Relaxed structures: I4/mcm Co2B(110) on Fm-3m TiC(100)

3 cells of Co2B(110) on 5 of TiC(100), with [001] along [001]; the film is strained by +3.8% and +1.9% in the plane and −3.1% along its normal. The learned potential PET-MAD placed the film on the substrate, for up to three pairs of terminations. DFT then relaxed up to 6 Å on each side of the interface, with the rest of the substrate held and the rest of the film rigid, and the same atoms of each slab alone.

The interface (24 B, 30 C, 48 Co and 30 Ti atoms), relaxed in r2SCAN+rVV10:
132
Lattice="3.0589 3.0589 0 -9.1767 6.1178 0 0 0 38.4" pbc="T T F"
C -3.06 3.059 6.706
C -0.001 3.059 6.706
C 3.058 3.059 6.706
C -6.119 6.118 6.706
C -3.06 6.118 6.706
Ti -1.531 1.53 6.807
Ti 1.528 1.53 6.807
Ti -4.59 4.589 6.807
Ti -1.531 4.589 6.807
Ti -4.59 7.648 6.807
Ti -0.001 0.002 8.896
C -1.531 1.529 8.879
C 1.528 1.529 8.879
Ti -3.06 3.061 8.896
Ti -0.001 3.061 8.896
C -4.59 4.588 8.879
C -1.531 4.588 8.879
Ti -6.119 6.12 8.896
Ti -3.06 6.12 8.896
C -4.59 7.647 8.879
Ti -1.53 1.532 11.04
Ti 1.528 1.532 11.04
C -3.059 3.058 11.032
C 0 3.058 11.032
C 3.059 3.058 11.032
Ti -4.589 4.591 11.04
Ti -1.53 4.591 11.04
C -6.118 6.117 11.032
C -3.059 6.117 11.032
Ti -4.589 7.649 11.04
C -1.544 1.521 13.199
C 1.527 1.528 13.207
Ti -3.069 3.049 13.19
Ti -0.015 3.053 13.19
Ti 3.056 3.06 13.177
C -4.594 4.591 13.208
C -1.542 4.579 13.198
Ti -6.115 6.125 13.186
Ti -3.061 6.119 13.178
C -4.583 7.657 13.21
Ti -1.576 1.508 15.325
Ti 1.531 1.53 15.305
C 3.057 3.058 15.339
Ti -1.558 4.55 15.325
Ti -4.595 4.599 15.304
C -3.067 6.124 15.34
Ti -4.566 7.676 15.317
C -3.103 3.037 15.354
C -0.03 3.021 15.356
C -6.095 6.148 15.384
Ti -0.041 0.039 17.371
Ti -3.152 2.992 17.439
Ti -0.084 2.977 17.445
Ti -3.026 6.088 17.376
C -1.627 1.469 17.548
C -1.6 4.507 17.541
Ti -6.02 6.23 17.478
C -4.622 4.59 17.718
C -7.659 7.627 17.715
C -4.493 7.759 17.737
Co -6.155 4.467 19.327
Co -7.803 6.133 19.325
Co -1.754 3.837 19.389
Co 0.731 4.407 19.387
Co 2.039 2.318 19.483
Co -3.855 5.142 19.485
Co -0.233 1.905 20.504
Co -4.273 2.877 20.504
Co -5.413 6.873 20.48
B -2.232 2.472 21.064
B -0.633 3.944 21.065
B -4.988 4.801 21.104
B -8.918 5.957 21.052
B -3.28 6.426 21.059
B -7.489 7.306 21.101
Co 1.324 3.391 21.617
Co -2.785 4.43 21.617
Co -6.943 5.348 21.617
Co 0.577 0.97 22.792
Co -1.087 2.729 22.772
Co -5.207 3.69 22.794
Co -0.387 5.089 22.773
Co -4.512 6.055 22.755
Co -6.237 7.781 22.752
Co 1.273 3.362 23.933
Co -2.812 4.39 23.933
Co -6.893 5.403 23.934
B -2.301 2.345 24.483
B -0.771 3.875 24.483
B -4.85 4.895 24.483
B -3.321 6.424 24.483
B -7.399 7.444 24.483
B -5.87 8.973 24.483
Co -0.262 1.836 25.032
Co -1.281 5.914 25.032
Co -5.36 6.934 25.032
Co 2.127 2.506 26.166
Co -1.952 3.526 26.166
Co 0.409 4.224 26.166
Co -6.03 4.546 26.166
Co -3.67 5.244 26.166
Co -7.748 6.263 26.166
Co -0.262 1.836 27.3
Co -1.281 5.914 27.3
Co -5.36 6.934 27.3
B -2.301 2.345 27.849
B -0.771 3.875 27.849
B -4.85 4.895 27.849
B -3.321 6.424 27.849
B -7.399 7.444 27.849
B -5.87 8.973 27.849
Co 1.268 3.365 28.398
Co -2.811 4.385 28.398
Co -6.889 5.404 28.398
Co 0.597 0.977 29.532
Co -1.12 2.695 29.532
Co -5.199 3.714 29.532
Co -0.422 5.055 29.532
Co -4.501 6.075 29.532
Co -6.219 7.793 29.532
Co 1.268 3.365 30.666
Co -2.811 4.385 30.666
Co -6.889 5.404 30.666
B -2.301 2.345 31.215
B -0.771 3.875 31.215
B -4.85 4.895 31.215
B -3.321 6.424 31.215
B -7.399 7.444 31.215
B -5.87 8.973 31.215
Co -0.262 1.836 31.764
Co -1.281 5.914 31.764
Co -5.36 6.934 31.764

The strained slab of I4/mcm Co2B(110) alone (24 B and 48 Co atoms), relaxed in r2SCAN+rVV10:
72
Lattice="3.0589 3.0589 0 -9.1767 6.1178 0 0 0 25.6" pbc="T T F"
Co 0.383 4.215 6.633
Co 2.071 2.527 6.717
Co -1.979 3.519 6.651
Co -6.056 4.537 6.69
Co -3.66 5.199 6.672
Co -7.754 6.233 6.686
Co -0.308 1.847 7.569
Co -1.305 5.904 7.572
Co -5.392 6.931 7.558
B -2.348 2.314 8.272
B -0.774 3.888 8.275
B -4.829 4.93 8.288
B -3.39 6.37 8.284
B -7.448 7.414 8.285
B -5.875 8.987 8.288
Co 1.246 3.352 8.842
Co -2.822 4.361 8.839
Co -6.895 5.376 8.838
Co 0.576 0.965 9.974
Co -1.151 2.689 9.961
Co -5.233 3.712 9.956
Co -0.442 5.042 9.972
Co -4.527 6.068 9.981
Co -6.246 7.784 9.959
Co 1.247 3.352 11.146
Co -2.832 4.372 11.146
Co -6.911 5.392 11.147
B -2.324 2.334 11.684
B -0.794 3.864 11.684
B -4.873 4.883 11.684
B -3.344 6.413 11.684
B -7.422 7.433 11.684
B -5.893 8.962 11.684
Co -0.285 1.825 12.233
Co -1.304 5.903 12.233
Co -5.383 6.923 12.233
Co 2.104 2.495 13.367
Co -1.975 3.515 13.367
Co 0.386 4.213 13.367
Co -6.053 4.534 13.367
Co -3.693 5.232 13.367
Co -7.771 6.252 13.367
Co -0.285 1.825 14.501
Co -1.304 5.903 14.501
Co -5.383 6.923 14.501
B -2.324 2.334 15.05
B -0.794 3.864 15.05
B -4.873 4.883 15.05
B -3.344 6.413 15.05
B -7.422 7.433 15.05
B -5.893 8.962 15.05
Co 1.245 3.354 15.599
Co -2.834 4.374 15.599
Co -6.912 5.393 15.599
Co 0.574 0.966 16.733
Co -1.143 2.683 16.733
Co -5.222 3.703 16.733
Co -0.445 5.044 16.733
Co -4.524 6.064 16.733
Co -6.242 7.782 16.733
Co 1.245 3.354 17.867
Co -2.834 4.374 17.867
Co -6.912 5.393 17.867
B -2.324 2.334 18.416
B -0.794 3.864 18.416
B -4.873 4.883 18.416
B -3.344 6.413 18.416
B -7.422 7.433 18.416
B -5.893 8.962 18.416
Co -0.285 1.825 18.965
Co -1.304 5.903 18.965
Co -5.383 6.923 18.965

The interface (24 B, 30 C, 48 Co and 30 Ti atoms), relaxed in r2SCAN+rVV10:
132
Lattice="3.0589 3.0589 0 -9.1767 6.1178 0 0 0 38.4" pbc="T T F"
C -3.06 3.059 6.772
C -0.001 3.059 6.772
C 3.058 3.059 6.772
C -6.119 6.118 6.772
C -3.06 6.118 6.772
Ti -1.531 1.53 6.873
Ti 1.528 1.53 6.873
Ti -4.59 4.589 6.873
Ti -1.531 4.589 6.873
Ti -4.59 7.648 6.873
C -1.531 1.529 8.946
C 1.528 1.529 8.946
C -4.59 4.588 8.946
C -1.531 4.588 8.946
C -4.59 7.647 8.946
Ti -0.001 0.002 8.962
Ti -3.06 3.061 8.962
Ti -0.001 3.061 8.962
Ti -6.119 6.12 8.962
Ti -3.06 6.12 8.962
Ti -1.53 1.532 11.107
Ti 1.528 1.532 11.107
C -3.059 3.058 11.099
C 0 3.058 11.099
C 3.059 3.058 11.099
Ti -4.589 4.591 11.107
Ti -1.53 4.591 11.107
C -6.118 6.117 11.099
C -3.059 6.117 11.099
Ti -4.589 7.649 11.107
Ti -6.1 6.136 13.247
Ti -3.043 6.139 13.248
Ti -0.001 0.015 13.256
C -1.532 1.53 13.262
C 1.532 1.542 13.293
Ti -3.046 3.059 13.256
Ti 0 3.062 13.261
C -4.566 4.613 13.265
C -1.52 4.592 13.294
C -4.566 7.673 13.263
C 0.005 0.011 15.443
Ti -1.55 1.513 15.433
Ti 1.535 1.542 15.379
C -3.051 3.067 15.445
Ti -4.516 4.632 15.382
Ti -1.521 4.597 15.379
C -6.071 6.179 15.412
C -3 6.165 15.414
Ti -4.547 7.722 15.382
C -0.018 3.045 15.458
C -1.59 1.471 17.541
Ti -3.066 3.011 17.541
Ti 3.012 3.056 17.536
Ti -5.933 6.203 17.462
Ti -2.981 6.31 17.467
Ti -0.072 2.988 17.554
C -4.463 4.694 17.593
C -4.487 7.778 17.58
C -1.606 4.586 17.916
C -7.651 7.579 17.903
Co -3.397 4.838 19.3
Co -7.391 5.751 19.3
B 1.537 2.082 19.397
Co 1.183 4.241 19.387
B -0.979 4.595 19.408
B -0.151 0.179 19.941
B -2.879 2.906 19.943
B -5.317 5.378 19.879
B -3.849 6.871 19.881
Co -0.435 2.614 20.358
Co -4.879 3.322 20.387
Co -5.869 7.358 20.387
Co -2.322 4.098 21.46
Co -6.492 5.046 21.537
Co -8.133 6.842 21.458
Co 1.743 3.068 21.575
Co 0.013 4.797 21.573
Co -4.119 5.731 21.558
Co -0.64 2.413 22.67
Co -4.738 3.396 22.691
Co -5.777 7.493 22.691
B -0.089 0.388 23.224
B 1.354 1.842 23.248
B -2.667 2.963 23.224
B -1.209 4.409 23.248
B -5.275 5.441 23.243
B -3.723 6.966 23.243
Co 0.888 3.94 23.772
Co -3.216 4.938 23.772
Co -7.291 5.954 23.769
Co 0.2 1.535 24.948
Co -1.518 3.252 24.948
Co -5.596 4.272 24.948
Co -0.82 5.613 24.948
Co -4.899 6.633 24.948
Co -6.616 8.351 24.948
Co 0.87 3.923 26.082
Co -3.208 4.943 26.082
Co -7.287 5.962 26.082
B -0.149 0.354 26.631
B 1.38 1.884 26.631
B -2.698 2.903 26.631
B -1.169 4.433 26.631
B -5.247 5.452 26.631
B -3.718 6.982 26.631
Co -0.659 2.394 27.18
Co -4.738 3.413 27.18
Co -5.757 7.492 27.18
Co 1.729 3.064 28.314
Co -2.349 4.084 28.314
Co 0.012 4.782 28.314
Co -6.428 5.104 28.314
Co -4.067 5.802 28.314
Co -8.146 6.821 28.314
Co -0.659 2.394 29.448
Co -4.738 3.413 29.448
Co -5.757 7.492 29.448
B -0.149 0.354 29.997
B 1.38 1.884 29.997
B -2.698 2.903 29.997
B -1.169 4.433 29.997
B -5.247 5.452 29.997
B -3.718 6.982 29.997
Co 0.87 3.923 30.546
Co -3.208 4.943 30.546
Co -7.287 5.962 30.546
Co 0.2 1.535 31.68
Co -1.518 3.252 31.68
Co -5.596 4.272 31.68
Co -0.82 5.613 31.68
Co -4.899 6.633 31.68
Co -6.616 8.351 31.68

The strained slab of I4/mcm Co2B(110) alone (24 B and 48 Co atoms), relaxed in r2SCAN+rVV10:
72
Lattice="3.0589 3.0589 0 -9.1767 6.1178 0 0 0 25.6" pbc="T T F"
Co 0.989 3.892 6.664
Co -3.088 4.91 6.662
Co -7.166 5.934 6.664
B -0.005 0.554 7.128
B 1.269 1.831 7.123
B -2.811 2.849 7.125
B -1.028 4.63 7.126
B -5.102 5.655 7.128
B -3.826 6.932 7.126
Co -0.712 2.534 7.587
Co -4.79 3.554 7.587
Co -5.809 7.635 7.587
Co 1.794 3.089 8.789
Co -2.285 4.108 8.789
Co -6.36 5.131 8.79
Co 0.055 4.827 8.86
Co -4.02 5.849 8.86
Co -8.1 6.868 8.861
Co -0.622 2.448 9.958
Co -4.7 3.468 9.958
Co -5.719 7.548 9.958
B -0.11 0.402 10.53
B 1.425 1.938 10.531
B -2.654 2.956 10.53
B -1.13 4.48 10.53
B -5.206 5.502 10.53
B -3.674 7.035 10.53
Co 0.921 3.965 11.058
Co -3.158 4.984 11.058
Co -7.235 6.004 11.058
Co 0.243 1.583 12.233
Co -3.835 2.603 12.233
Co -1.474 3.301 12.233
Co -5.553 4.321 12.233
Co -4.855 6.682 12.233
Co -6.572 8.399 12.233
Co 0.914 3.972 13.367
Co -3.165 4.991 13.367
Co -7.243 6.011 13.367
B -0.106 0.403 13.916
B 1.424 1.932 13.916
B -2.655 2.952 13.916
B -1.125 4.481 13.916
B -5.204 5.501 13.916
B -3.674 7.03 13.916
Co -0.615 2.442 14.465
Co -4.694 3.462 14.465
Co -5.714 7.54 14.465
Co 1.773 3.113 15.599
Co -2.306 4.133 15.599
Co 0.055 4.83 15.599
Co -6.384 5.152 15.599
Co -4.023 5.85 15.599
Co -8.102 6.87 15.599
Co -0.615 2.442 16.733
Co -4.694 3.462 16.733
Co -5.714 7.54 16.733
B -0.106 0.403 17.282
B 1.424 1.932 17.282
B -2.655 2.952 17.282
B -1.125 4.481 17.282
B -5.204 5.501 17.282
B -3.674 7.03 17.282
Co 0.914 3.972 17.831
Co -3.165 4.991 17.831
Co -7.243 6.011 17.831
Co 0.243 1.583 18.965
Co -3.835 2.603 18.965
Co -1.474 3.301 18.965
Co -5.553 4.321 18.965
Co -4.855 6.682 18.965
Co -6.572 8.399 18.965
